Relaxed point defects in Ag17In9 (Cm)

Each is one defect in a periodic cell, named by the atoms that it adds and removes. Nearby atoms may have rearranged, and its site needn't be the most stable one. Unless it was free, the lattice is the bulk crystal's, which may come from another functional.

One interstitial O atom (Ag68In36O), relaxed in r2SCAN with the lattice free:
105
Lattice="-6.9983 -7.0578 -10.0085 -6.9984 7.0578 -10.0085 14.1353 0 -0.0067" pbc="T T T"
In -8.703 -0.013 -19.862
In -5.34 -0.013 -19.72
Ag -2.547 -0.013 -18.988
Ag -11.448 -0.013 -18.872
In -6.932 -1.783 -17.358
In -6.932 1.758 -17.358
Ag 0.088 -0.013 -17.167
Ag -9.257 -0.013 -16.95
In -2.197 -1.972 -16.874
In -2.197 1.946 -16.874
Ag -4.493 -0.013 -16.835
In -11.552 -1.837 -16.636
In -11.552 1.811 -16.636
Ag -4.789 -2.523 -15.548
Ag -4.789 2.498 -15.548
Ag -8.999 -2.459 -15.431
Ag -8.999 2.433 -15.431
Ag 0.138 -2.471 -15.328
Ag 0.138 2.445 -15.328
Ag -7.011 -0.013 -15.058
Ag -1.407 -0.013 -14.683
Ag 1.522 -0.013 -14.592
In -9.693 -0.013 -13.968
In -4.449 -0.013 -13.859
In -2.41 -2.533 -13.617
Ag 2.607 -2.532 -13.578
In -2.41 2.507 -13.617
Ag 2.607 2.507 -13.578
In -9.498 4.529 -13.587
Ag -4.465 4.528 -13.579
In 0.27 -4.462 -13.295
In -6.798 -2.588 -13.346
In -6.798 2.563 -13.346
In 0.27 4.437 -13.295
Ag 0.103 -1.494 -12.532
Ag 0.103 1.469 -12.532
Ag -7.113 -0.013 -12.162
Ag -2.333 -0.013 -11.883
Ag 2.563 -0.013 -11.86
Ag -2.305 -4.997 -11.804
Ag 4.775 -2.069 -11.802
Ag 4.775 2.043 -11.802
Ag -2.305 4.972 -11.804
Ag 2.602 -5.086 -11.61
Ag -4.428 -2.098 -11.638
Ag -4.428 2.073 -11.638
Ag 2.602 5.061 -11.61
In -4.94 -4.694 -10.479
In 2.106 -2.435 -10.525
In 2.106 2.409 -10.525
In -4.94 4.669 -10.479
In 5.238 -4.667 -10.35
Ag -6.955 -2.554 -10.419
In -1.777 -2.425 -10.368
In -1.777 2.4 -10.368
Ag -6.955 2.528 -10.419
In 5.238 4.641 -10.35
Ag 0.079 -4.659 -10.296
Ag 0.079 4.634 -10.296
Ag 0.066 -0.013 -10.024
In -5.271 -0.013 -9.9
In 5.311 -0.013 -9.879
Ag -2.602 -0.013 -8.959
Ag 2.629 -0.013 -8.861
Ag -2.483 -4.599 -8.601
Ag 2.581 -4.545 -8.587
Ag -4.481 -2.525 -8.603
Ag 4.594 -2.493 -8.576
O 7.12 -0.013 -8.609
Ag -4.481 2.5 -8.603
Ag 4.594 2.468 -8.576
Ag 2.581 4.52 -8.587
Ag -2.483 4.574 -8.601
Ag 7.322 -4.476 -8.297
Ag 0.282 -2.562 -8.312
Ag 0.282 2.537 -8.312
Ag 7.322 4.45 -8.297
In 7.153 -1.796 -7.327
In 7.153 1.771 -7.327
Ag 0.022 -0.013 -7.135
In -2.238 -2.033 -6.902
In -2.238 2.008 -6.902
Ag 4.672 -0.013 -6.834
Ag -4.397 -0.013 -6.729
In 2.499 -1.885 -6.625
In 2.499 1.859 -6.625
Ag 9.28 -2.533 -5.566
Ag 9.28 2.508 -5.566
Ag 5.102 -2.441 -5.434
Ag 5.102 2.416 -5.434
Ag 0.056 -2.48 -5.318
Ag 0.056 2.455 -5.318
Ag 7.056 -0.013 -5.049
Ag -1.499 -0.013 -4.687
Ag 1.452 -0.013 -4.576
In 4.411 -0.013 -3.902
In 9.601 -0.013 -3.835
In -2.5 2.503 -3.579
Ag 2.534 2.504 -3.571
Ag 0.033 -1.511 -2.514
Ag 0.033 1.486 -2.514
Ag 7.013 -0.013 -2.145
Ag 2.502 -0.013 -1.854
Ag 11.74 -0.013 -1.886
Ag 14.117 -0.013 -0.025
